Relaxed point defects in BiCa3I3 (P21/m)

Each is one defect in a periodic cell, named by the atoms that it adds and removes. Nearby atoms may have rearranged, and its site needn't be the most stable one. Unless it was free, the lattice is the bulk crystal's, which may come from another functional.

One interstitial H atom (Bi8Ca24HI24, charge +1), loosely relaxed in r2SCAN+rVV10:
57
Lattice="9.0626 -9.1499 0.0198 -9.0626 -9.1499 -0.0198 -8.8648 0 -12.7093" pbc="T T T"
Ca -9.879 -14.882 -11.182
Ca -0.818 -10.277 -11.175
I -12.343 -8.02 -11.154
Ca -9.927 -5.671 -11.208
Bi -7.742 -17.148 -11.093
I -12.381 -12.605 -11.059
Bi -7.759 -12.574 -11.071
I -3.302 -12.567 -11.106
Bi -7.84 -8.048 -11.144
I -3.33 -7.991 -11.095
Bi -7.759 -3.431 -11.083
Ca -5.661 -14.861 -10.958
Ca -9.961 -10.388 -11.045
Ca -14.737 -10.289 -10.99
Ca -5.663 -10.304 -10.961
Ca -5.712 -5.736 -11.004
Ca -7.679 -12.585 -7.968
Ca -7.784 -8.021 -7.987
Ca 1.41 -7.99 -7.988
Ca -7.679 -3.432 -7.986
I -10.062 -10.314 -7.875
I -0.931 -10.273 -7.885
I -5.58 -5.786 -7.862
I -10.044 -5.687 -7.914
I -0.938 -5.724 -7.89
I -5.498 -14.841 -7.806
I -5.568 -10.248 -7.81
I -5.518 -1.144 -7.82
I -3.442 -17.106 -4.892
I -3.388 -8.001 -4.908
I -3.449 -3.41 -4.907
I -8.013 -12.541 -4.806
I 1.072 -12.538 -4.771
I -3.363 -12.418 -4.777
I -8.034 -7.968 -4.82
I 1.117 -7.927 -4.807
Ca -1.288 -14.813 -4.711
Ca -10.358 -10.259 -4.717
Ca -1.153 -10.188 -4.744
Ca -1.274 -5.663 -4.735
Ca -3.347 -7.939 -1.767
Ca -3.308 -3.405 -1.757
Ca 5.757 -7.986 -1.72
Bi -1.226 -14.834 -1.613
Ca -3.314 -12.578 -1.628
I -5.652 -10.283 -1.615
I 3.354 -10.264 -1.589
Bi -1.171 -10.242 -1.559
Ca 1.001 -7.874 -1.601
I -5.68 -5.699 -1.624
Bi -1.223 -5.706 -1.638
I 3.401 -5.671 -1.609
Bi -1.232 -1.119 -1.616
Ca 0.964 -12.622 -1.487
Ca -8.163 -7.988 -1.536
Ca 0.896 -3.394 -1.512
H -0.244 -9.25 -0.189

One interstitial H atom (Bi8Ca24HI24, charge -1), loosely relaxed in r2SCAN+rVV10:
57
Lattice="9.0626 -9.1499 0.0198 -9.0626 -9.1499 -0.0198 -8.8648 0 -12.7093" pbc="T T T"
Bi -7.654 -16.98 -11.226
Ca -9.847 -14.816 -11.222
Ca -9.838 -10.292 -11.172
Ca -9.844 -5.77 -11.222
Bi -7.654 -3.605 -11.228
I -12.316 -12.563 -11.107
Bi -7.687 -12.554 -11.092
I -3.205 -12.567 -11.093
I -12.315 -8.014 -11.104
Bi -7.685 -8.032 -11.092
I -3.208 -8.019 -11.092
Ca -5.587 -10.294 -10.957
Ca -0.483 -10.292 -11.007
Ca -5.557 -14.807 -10.946
Ca -5.556 -5.778 -10.945
Ca -14.887 -10.293 -10.778
H 1.347 -10.295 -9.294
Ca -7.678 -3.111 -8.156
Ca 1.385 -8.325 -8.138
Ca -7.653 -12.637 -8.007
Ca -7.652 -7.947 -8.007
I -9.935 -10.294 -7.88
I -0.894 -5.785 -7.919
I -9.949 -5.646 -7.934
I -5.566 -14.971 -7.798
I -5.538 -10.292 -7.793
I -1.258 -10.287 -7.823
I -5.567 -5.61 -7.799
I -5.222 -1.14 -7.68
I -3.347 -17.131 -4.871
I -3.425 -12.581 -4.873
I 1.084 -12.531 -4.852
I 1.088 -8.056 -4.856
I -3.42 -8.002 -4.873
I -3.335 -3.45 -4.874
I -7.958 -12.595 -4.835
I -7.957 -7.983 -4.834
Ca -1.211 -5.762 -4.751
Ca -1.217 -14.824 -4.75
Ca -10.274 -10.288 -4.686
Ca -1.25 -10.292 -4.686
Bi -1.169 -14.845 -1.662
Ca -3.278 -12.575 -1.715
Ca -3.279 -8.011 -1.714
Ca 5.835 -8.005 -1.697
Bi -1.173 -5.74 -1.661
Ca -3.228 -3.428 -1.72
I -5.631 -10.295 -1.575
Bi -1.183 -10.292 -1.603
I 3.446 -10.295 -1.601
Ca -8.098 -7.997 -1.585
I 3.454 -5.768 -1.622
I -5.609 -5.668 -1.645
Ca 0.962 -3.439 -1.567
Bi -1.153 -1.142 -1.559
Ca 0.962 -12.57 -1.529
Ca 0.961 -8.015 -1.531
